Relaxed crystal structures

ZrNbGe (P4/nmm), relaxed in r2SCAN:
{"group": "P4/nmm", "origin": 2, "cell": {"a": 3.851, "c": 7.566}, "sites": [["Zr", "2c", 0.25, 0.25, 0.3625], ["Nb", "2a", 0.75, 0.25, 0], ["Ge", "2c", 0.25, 0.25, 0.7371]]}

TiVGe (P4/nmm), relaxed in r2SCAN:
{"group": "P4/nmm", "origin": 2, "cell": {"a": 3.573, "c": 7.045}, "sites": [["Ti", "2c", 0.25, 0.25, 0.3622], ["V", "2a", 0.75, 0.25, 0], ["Ge", "2c", 0.25, 0.25, 0.7358]]}

ZrTiGe (P4/nmm), relaxed in r2SCAN:
{"group": "P4/nmm", "origin": 2, "cell": {"a": 3.833, "c": 7.443}, "sites": [["Zr", "2c", 0.25, 0.25, 0.359], ["Ti", "2a", 0.75, 0.25, 0], ["Ge", "2c", 0.25, 0.25, 0.7411]]}

ThNbGe (P4/nmm), relaxed in r2SCAN:
{"group": "P4/nmm", "origin": 2, "cell": {"a": 4.07, "c": 8.26}, "sites": [["Th", "2c", 0.25, 0.25, 0.3575], ["Nb", "2a", 0.75, 0.25, 0], ["Ge", "2c", 0.25, 0.25, 0.7716]]}
